Relaxed surfaces of Nd2NiCuC4 (Pmm2)

Miller indices refer to the conventional cell with roughly a = 3.8 Å, b = 4.6 Å, c = 6.3 Å. A slab's termination, or an adsorbate's site, needn't be the most stable one. Unless it was free, the lattice is the bulk crystal's, which may come from another functional.

A (111) slab (12 C, 3 Cu, 6 Nd and 3 Ni atoms), relaxed in RPBE with the first 14 atoms held:
24
Lattice="6.0151 0 0 2.5324 6.9302 0 0 0 22.1509" pbc="T T F"
Cu 1.56 2.658 6.697
Ni 5.756 6.112 6.779
Nd 4.51 1.856 6.892
Nd 2.761 5.389 6.875
C 6.356 4.257 7.019
C 2.027 0.694 7.058
C 0.853 0.922 7.748
C 5.137 4.372 7.653
Ni 5.699 0.287 9.201
Cu 3.958 3.767 9.193
Nd 6.965 3.103 9.508
Nd 5.224 6.563 9.511
C 2.736 5.3 9.62
C 4.476 1.754 9.659
C 7.72 5.673 10.439
C 3.462 2.141 10.482
Ni 2.184 1.545 11.823
Cu 6.425 5.025 11.804
Nd 5.201 0.83 12.166
Nd 3.48 4.311 12.165
C 6.977 2.935 12.328
C 5.236 6.544 12.333
C 5.77 3.33 12.669
C 4.015 6.842 12.741

A (111) slab with C added as an adsorbate (13 C, 3 Cu, 6 Nd and 3 Ni atoms), relaxed in RPBE with the first 14 atoms held:
25
Lattice="6.0151 0 0 2.5324 6.9302 0 0 0 22.1509" pbc="T T F"
Cu 1.56 2.658 6.697
Ni 5.756 6.112 6.779
Nd 4.51 1.856 6.892
Nd 2.761 5.389 6.875
C 6.356 4.257 7.019
C 2.027 0.694 7.058
C 0.853 0.922 7.748
C 5.137 4.372 7.653
Ni 5.699 0.287 9.201
Cu 3.958 3.767 9.193
Nd 6.965 3.103 9.508
Nd 5.224 6.563 9.511
C 2.736 5.3 9.62
C 4.476 1.754 9.659
C 7.704 5.693 10.368
C 3.45 2.104 10.469
Ni 2.122 1.514 11.763
Cu 6.421 5.011 11.773
Nd 5.147 0.826 12.302
C 6.974 3.12 12.256
C 5.17 6.467 12.261
Nd 3.44 4.224 12.368
C 3.971 6.808 12.682
C 5.917 3.103 13.144
C 4.823 2.834 13.81

A (111) slab with C added as an adsorbate (13 C, 3 Cu, 6 Nd and 3 Ni atoms), relaxed in RPBE with the first 10 atoms held:
25
Lattice="6.0151 0 0 2.5324 6.9302 0 0 0 22.1509" pbc="T T F"
C 4.01 6.843 6.917
C 5.765 3.335 6.993
C 6.973 2.939 7.329
C 5.233 6.548 7.322
Nd 5.196 0.837 7.49
Nd 3.478 4.315 7.492
Ni 2.178 1.548 7.832
Cu 6.426 5.031 7.851
C 3.44 2.133 9.193
C 7.712 5.679 9.231
C 4.448 1.705 10.015
C 2.682 5.306 10.11
Nd 6.974 3.137 10.193
Nd 5.25 6.586 10.232
Cu 3.925 3.75 10.314
Ni 5.738 0.313 10.45
C 5.055 4.338 11.724
C 0.918 1.052 11.929
C 2.082 0.853 12.675
C 5.97 4.47 12.689
Nd 4.607 1.941 12.756
Nd 2.973 5.493 12.792
Ni 5.829 6.378 13.246
Cu 1.744 2.722 13.359
C 6.86 4.524 13.699

A (111) slab (12 C, 3 Cu, 6 Nd and 3 Ni atoms), relaxed in RPBE with the first 10 atoms held:
24
Lattice="6.0151 0 0 2.5324 6.9302 0 0 0 22.1509" pbc="T T F"
C 4.01 6.843 6.917
C 5.765 3.335 6.993
C 6.973 2.939 7.329
C 5.233 6.548 7.322
Nd 5.196 0.837 7.49
Nd 3.478 4.315 7.492
Ni 2.178 1.548 7.832
Cu 6.426 5.031 7.851
C 3.44 2.133 9.193
C 7.712 5.679 9.231
C 4.437 1.732 10.036
Nd 6.949 3.119 10.146
C 2.691 5.273 10.088
Nd 5.188 6.604 10.156
Ni 5.69 0.283 10.421
Cu 3.991 3.781 10.424
C 0.823 0.925 11.904
C 5.118 4.372 12.004
C 1.997 0.692 12.6
C 6.337 4.255 12.638
Nd 4.489 1.858 12.746
Nd 2.735 5.386 12.764
Ni 5.723 6.108 12.879
Cu 1.532 2.653 12.965
